Relaxed point defects in W3Mo (Fm-3m)

Each is one defect in a periodic cell, named by the atoms that it adds and removes. Nearby atoms may have rearranged, and its site needn't be the most stable one. Unless it was free, the lattice is the bulk crystal's, which may come from another functional.

Ga in place of one W atom (GaMo16W47), relaxed in r2SCAN:
64
Lattice="-6.3288 6.3288 -6.3288 6.3288 6.3288 -6.3288 6.3288 -6.3288 -6.3288" pbc="T T T"
Mo 6.319 6.319 -15.813
W 1.582 1.582 -14.207
W 4.749 4.749 -14.243
W 7.913 4.742 -14.235
W 4.742 7.913 -14.235
W 6.33 0.001 -12.657
W 3.181 3.181 -12.674
Mo 6.334 3.167 -12.66
W 9.492 3.164 -12.657
W 0.001 6.33 -12.657
Mo 3.167 6.334 -12.66
W 3.164 9.492 -12.657
W 1.582 -1.549 -11.075
W -1.549 1.582 -11.075
Ga 1.582 1.582 -11.075
W 4.714 1.582 -11.075
W 7.911 1.582 -11.075
W 1.582 4.714 -11.075
W 4.751 4.751 -11.078
W 1.582 7.911 -11.075
W 3.181 -0.017 -9.477
Mo 6.334 -0.002 -9.491
W 9.492 0.001 -9.494
W -0.017 3.181 -9.477
Mo 3.174 3.174 -9.484
W 6.33 3.164 -9.494
Mo 9.488 3.167 -9.491
Mo -0.002 6.334 -9.491
W 3.164 6.33 -9.494
Mo 6.327 6.327 -9.499
W 0.001 9.492 -9.494
Mo 3.167 9.488 -9.491
W 4.749 -1.585 -7.908
W 7.913 -1.577 -7.916
W 1.582 1.582 -7.944
W 4.751 1.58 -7.906
W 7.911 1.582 -7.911
W -1.585 4.749 -7.908
W 4.744 4.744 -7.914
W 7.909 4.742 -7.916
W 1.58 4.751 -7.906
W -1.577 7.913 -7.916
W 1.582 7.911 -7.911
W 4.742 7.909 -7.916
Mo 6.319 -3.155 -6.338
W 0.001 0.001 -6.327
Mo 3.167 -0.002 -6.323
Mo -0.002 3.167 -6.323
W 3.164 3.164 -6.327
Mo 6.327 3.159 -6.331
Mo -3.155 6.319 -6.338
Mo 3.159 6.327 -6.331
W 6.312 6.312 -6.346
W 1.582 -1.582 -4.747
W 4.742 -1.577 -4.744
W -1.582 1.582 -4.747
W 1.582 1.582 -4.747
W 4.747 1.582 -4.747
W -1.577 4.742 -4.744
W 1.582 4.747 -4.747
W 4.742 4.742 -4.749
W 3.164 0.001 -3.166
W 0.001 3.164 -3.166
Mo 3.167 3.167 -3.17

Ga in place of one Mo atom (GaMo15W48), relaxed in r2SCAN:
64
Lattice="-6.3288 6.3288 -6.3288 6.3288 6.3288 -6.3288 6.3288 -6.3288 -6.3288" pbc="T T T"
W 4.751 4.75 -17.398
Mo 3.168 3.167 -15.821
W 6.333 3.167 -15.821
W 3.168 6.331 -15.821
Mo 6.328 6.326 -15.821
W 7.914 1.589 -14.238
W 4.751 4.75 -14.243
W 1.59 7.912 -14.238
W 0.004 0.002 -12.656
W 6.333 0.002 -12.656
Mo 9.497 0.007 -12.651
Mo 6.338 3.167 -12.661
W 0.004 6.331 -12.656
Mo 3.168 6.336 -12.661
Mo 0.009 9.495 -12.651
W 3.168 3.167 -12.619
W 7.914 -1.579 -11.07
W 1.57 1.569 -11.09
W 4.766 1.569 -11.09
W 7.919 1.584 -11.075
W 1.57 4.765 -11.09
W 4.766 4.765 -11.09
W -1.577 7.912 -11.07
W 1.585 7.917 -11.075
Mo 3.168 -3.162 -9.492
W 6.333 -3.162 -9.492
W 3.168 0.039 -9.492
Mo 6.338 -0.003 -9.492
Mo -3.16 3.167 -9.492
W 0.041 3.167 -9.492
Ga 3.168 3.167 -9.492
W 6.296 3.167 -9.492
W -3.161 6.331 -9.492
Mo -0.001 6.336 -9.492
W 3.168 6.294 -9.492
W 4.752 -4.74 -7.909
W 1.585 -1.584 -7.909
W 4.751 -1.584 -7.909
W 7.914 -1.579 -7.914
W -1.583 1.583 -7.909
W 1.57 1.569 -7.894
W 4.766 1.569 -7.894
W -4.738 4.75 -7.909
W -1.583 4.75 -7.909
W 1.57 4.765 -7.894
W 4.766 4.765 -7.894
W -1.577 7.912 -7.914
W 3.168 3.167 -6.365
W 3.168 -3.162 -6.327
Mo 6.328 -3.162 -6.332
W 0.004 0.002 -6.327
Mo 3.168 -0.003 -6.323
W -3.161 3.167 -6.327
Mo -0.001 3.167 -6.323
Mo -3.16 6.326 -6.332
W 4.746 -4.745 -4.746
W 1.59 -1.579 -4.746
W 4.746 -1.579 -4.746
W -1.577 1.589 -4.746
W 1.585 1.584 -4.741
W -4.744 4.744 -4.746
W -1.577 4.744 -4.746
Mo 0.009 0.007 -3.163
W 1.585 1.584 -1.585
